Relaxed structures: Cmcm Nb2B3(010) on R-3m CdCl2(0001)

6 cells of Nb2B3(010) on 5 of CdCl2(0001), with [100] along [10-10]; the film is strained by +2.5% and +0.7% in the plane and −0.6% along its normal. The learned potential PET-MAD placed the film on the substrate, for up to three pairs of terminations. DFT then relaxed up to 6 Å on each side of the interface, with the rest of the substrate held and the rest of the film rigid, and the same atoms of each slab alone.

The interface (72 B, 20 Cd, 40 Cl and 48 Nb atoms), relaxed in r2SCAN+rVV10:
180
Lattice="0 6.6513 0 -9.6003 -3.3256 0 0 0 53.76" pbc="T T F"
Cl -7.683 -2.219 6.784
Cl -5.763 1.106 6.784
Cl -1.923 1.107 6.784
Cl -3.843 4.432 6.784
Cl -0.003 4.432 6.784
Cd -7.682 -0.001 8.227
Cd -3.842 -0.001 8.227
Cd -0.002 -0.001 8.227
Cd -5.762 3.325 8.227
Cd -1.922 3.325 8.227
Cl -5.763 -1.109 9.663
Cl -7.683 2.217 9.663
Cl -3.843 2.217 9.663
Cl -0.003 2.217 9.663
Cl -1.923 5.542 9.663
Cl -7.68 0 12.624
Cl -3.84 0 12.624
Cl 0 0 12.624
Cl -5.76 3.326 12.624
Cl -1.92 3.326 12.624
Cd -5.76 -1.109 14.064
Cd -7.68 2.217 14.064
Cd -3.84 2.217 14.064
Cd 0 2.217 14.064
Cd -1.92 5.543 14.064
Cl -7.68 -2.217 15.503
Cl -5.76 1.109 15.503
Cl -1.92 1.109 15.503
Cl -3.84 4.434 15.503
Cl 0 4.434 15.503
Cl -5.76 -1.109 18.416
Cl -7.68 2.217 18.416
Cl -3.84 2.217 18.416
Cl 0 2.217 18.416
Cl -1.92 5.543 18.416
Cd -7.68 -2.217 19.856
Cd -5.76 1.109 19.856
Cd -1.92 1.109 19.856
Cd -3.84 4.434 19.856
Cd 0 4.434 19.856
Cl -7.68 0 21.295
Cl -3.84 0 21.295
Cl 0 0 21.295
Cl -5.76 3.326 21.295
Cl -1.92 3.326 21.295
Cl -5.838 1.147 24.137
Cl -0.067 4.156 24.06
Cl -7.384 -2.164 24.239
Cl -2.014 1.055 24.432
Cl -3.734 4.912 24.418
Cd -9.522 3.25 24.452
Cd -5.129 3.171 25.272
Cd -7.711 0.131 25.514
Cd -3.09 -0.43 26.664
Cl -8.824 2.308 27.041
Cl -9.354 -1.124 27.088
Cl -3.26 2.264 27.105
Cl -5.994 0.565 27.497
Cl -6.143 3.983 27.517
Cd -1.459 4.192 27.65
Nb -9.272 -1.025 29.625
Nb -6.032 -1.019 29.551
Nb -2.859 -0.989 29.644
Nb -9.247 2.334 29.619
Nb -6.07 2.32 29.558
Nb -2.892 2.297 29.634
B -7.662 0.649 30.327
B -4.476 0.65 30.347
B -1.261 0.656 30.33
B -4.461 3.975 30.335
B -7.654 3.986 30.351
B -1.251 3.966 30.363
B -9.265 -2.675 31.244
B -6.069 0.649 31.243
B -9.263 0.655 31.227
B -6.057 3.973 31.25
B -2.853 3.973 31.235
B -2.861 0.657 31.254
Nb -7.653 -1.007 32.153
Nb -4.474 -1.017 32.161
Nb -7.655 2.312 32.156
Nb -4.473 2.315 32.164
Nb -1.256 2.31 32.186
Nb -1.264 5.644 32.181
B -9.26 -2.675 33.067
B -9.26 0.653 33.062
B -6.063 0.651 33.062
B -2.862 0.652 33.068
B -6.063 3.975 33.063
B -2.862 3.978 33.063
B -7.661 0.652 33.944
B -4.464 0.652 33.946
B -7.661 3.977 33.945
B -4.463 3.977 33.946
B -1.26 3.979 33.946
B -1.261 0.65 33.951
Nb -9.262 -1.011 34.833
Nb -6.061 -1.011 34.833
Nb -9.262 2.315 34.833
Nb -6.061 2.315 34.833
Nb -2.861 2.315 34.833
Nb -2.861 5.64 34.833
B -7.662 0.652 35.736
B -4.462 0.652 35.736
B -1.261 0.652 35.736
B -7.662 3.978 35.736
B -4.462 3.978 35.736
B -1.261 3.978 35.736
B -9.262 -2.674 36.702
B -9.262 0.652 36.702
B -6.061 0.652 36.702
B -2.861 0.652 36.702
B -6.061 3.978 36.702
B -2.861 3.978 36.702
Nb -7.662 -1.011 37.417
Nb -4.461 -1.011 37.417
Nb -7.662 2.315 37.417
Nb -4.461 2.315 37.417
Nb -1.261 2.315 37.417
Nb -1.261 5.64 37.417
Nb -9.261 -2.674 39.26
Nb -9.261 0.652 39.26
Nb -6.061 0.652 39.26
Nb -2.861 0.652 39.26
Nb -6.061 3.978 39.26
Nb -2.861 3.978 39.26
B -7.661 -1.011 39.975
B -4.461 -1.011 39.975
B -7.661 2.315 39.975
B -4.461 2.315 39.975
B -1.261 2.315 39.975
B -1.261 5.64 39.975
B -9.261 -1.011 40.941
B -6.061 -1.011 40.941
B -9.261 2.315 40.941
B -6.061 2.315 40.941
B -2.861 2.315 40.941
B -2.861 5.641 40.941
Nb -7.662 0.652 41.844
Nb -4.461 0.652 41.844
Nb -1.261 0.652 41.844
Nb -7.662 3.977 41.844
Nb -4.461 3.977 41.844
Nb -1.261 3.977 41.844
B -9.262 -1.012 42.716
B -6.062 -1.012 42.716
B -9.262 2.313 42.716
B -6.062 2.313 42.716
B -2.862 2.313 42.716
B -2.862 5.639 42.716
B -7.662 -1.013 43.604
B -4.462 -1.013 43.604
B -7.662 2.313 43.604
B -4.462 2.313 43.604
B -1.262 2.313 43.604
B -1.262 5.638 43.604
Nb -9.263 -2.676 44.486
Nb -9.263 0.65 44.486
Nb -6.063 0.65 44.486
Nb -2.863 0.65 44.486
Nb -6.063 3.976 44.486
Nb -2.863 3.976 44.486
B -7.661 -1.013 45.389
B -4.461 -1.013 45.389
B -7.661 2.313 45.389
B -4.461 2.313 45.389
B -1.261 2.313 45.389
B -1.261 5.638 45.389
B -9.261 -1.016 46.331
B -6.061 -1.016 46.331
B -9.261 2.31 46.331
B -6.061 2.31 46.331
B -2.861 2.31 46.331
B -2.861 5.636 46.331
Nb -7.661 0.65 47.014
Nb -4.461 0.65 47.014
Nb -1.26 0.65 47.014
Nb -7.661 3.976 47.014
Nb -4.461 3.976 47.014
Nb -1.26 3.976 47.014

The strained slab of Cmcm Nb2B3(010) alone (72 B and 48 Nb atoms), relaxed in r2SCAN+rVV10:
120
Lattice="0 6.6513 0 -9.6003 -3.3256 0 0 0 30.72" pbc="T T F"
Nb -9.251 -1.007 6.666
Nb -6.05 -1.007 6.666
Nb -9.25 2.319 6.666
Nb -6.051 2.319 6.666
Nb -2.85 2.319 6.666
Nb -2.85 5.645 6.666
B -7.65 0.656 7.325
B -4.45 0.656 7.325
B -1.25 0.656 7.325
B -7.65 3.982 7.325
B -4.45 3.982 7.325
B -1.25 3.982 7.325
B -9.251 -2.67 8.249
B -9.251 0.656 8.249
B -6.05 0.656 8.249
B -2.85 0.656 8.249
B -6.05 3.982 8.249
B -2.85 3.982 8.249
Nb -7.651 -1.007 9.196
Nb -4.451 -1.007 9.196
Nb -7.651 2.319 9.196
Nb -4.451 2.319 9.196
Nb -1.25 2.319 9.196
Nb -1.25 5.644 9.196
B -9.251 -2.67 10.082
B -9.251 0.656 10.082
B -6.05 0.656 10.082
B -2.85 0.656 10.082
B -6.05 3.982 10.082
B -2.85 3.982 10.082
B -7.651 0.656 10.965
B -4.45 0.656 10.965
B -1.25 0.656 10.965
B -7.651 3.982 10.965
B -4.45 3.982 10.965
B -1.25 3.982 10.965
Nb -9.251 -1.007 11.855
Nb -6.05 -1.007 11.855
Nb -9.251 2.319 11.855
Nb -6.05 2.319 11.855
Nb -2.85 2.319 11.855
Nb -2.85 5.645 11.855
B -7.651 0.656 12.758
B -4.45 0.656 12.758
B -1.25 0.656 12.758
B -7.651 3.982 12.758
B -4.45 3.982 12.758
B -1.25 3.982 12.758
B -9.251 -2.669 13.724
B -9.251 0.656 13.724
B -6.05 0.656 13.724
B -2.85 0.656 13.724
B -6.05 3.982 13.724
B -2.85 3.982 13.724
Nb -7.65 -1.007 14.439
Nb -4.45 -1.006 14.439
Nb -7.65 2.319 14.439
Nb -4.45 2.319 14.439
Nb -1.25 2.319 14.439
Nb -1.25 5.645 14.439
Nb -9.25 -2.669 16.281
Nb -9.25 0.656 16.281
Nb -6.05 0.656 16.281
Nb -2.85 0.656 16.281
Nb -6.05 3.982 16.281
Nb -2.85 3.982 16.281
B -7.65 -1.007 16.996
B -4.45 -1.007 16.996
B -7.65 2.319 16.996
B -4.45 2.319 16.996
B -1.25 2.319 16.996
B -1.25 5.645 16.996
B -9.25 -1.006 17.962
B -6.05 -1.006 17.962
B -9.25 2.319 17.962
B -6.05 2.319 17.962
B -2.85 2.319 17.962
B -2.85 5.645 17.962
Nb -7.65 0.656 18.865
Nb -4.45 0.656 18.865
Nb -1.25 0.656 18.865
Nb -7.65 3.982 18.865
Nb -4.45 3.982 18.865
Nb -1.25 3.982 18.865
B -9.251 -1.008 19.737
B -6.051 -1.008 19.737
B -9.251 2.317 19.737
B -6.051 2.317 19.737
B -2.851 2.317 19.737
B -2.851 5.643 19.737
B -7.651 -1.009 20.625
B -4.451 -1.009 20.625
B -7.651 2.317 20.625
B -4.451 2.317 20.625
B -1.251 2.317 20.625
B -1.251 5.643 20.625
Nb -9.252 -2.671 21.507
Nb -9.252 0.654 21.507
Nb -6.052 0.654 21.507
Nb -2.852 0.654 21.507
Nb -6.052 3.98 21.507
Nb -2.852 3.98 21.507
B -7.65 -1.009 22.41
B -4.45 -1.008 22.41
B -7.65 2.317 22.41
B -4.45 2.317 22.41
B -1.25 2.317 22.41
B -1.25 5.643 22.41
B -9.25 -1.011 23.352
B -6.05 -1.011 23.352
B -9.25 2.314 23.352
B -6.05 2.314 23.352
B -2.85 2.314 23.352
B -2.85 5.64 23.352
Nb -7.65 0.655 24.035
Nb -4.449 0.655 24.035
Nb -1.249 0.655 24.035
Nb -7.65 3.98 24.035
Nb -4.449 3.98 24.035
Nb -1.249 3.98 24.035
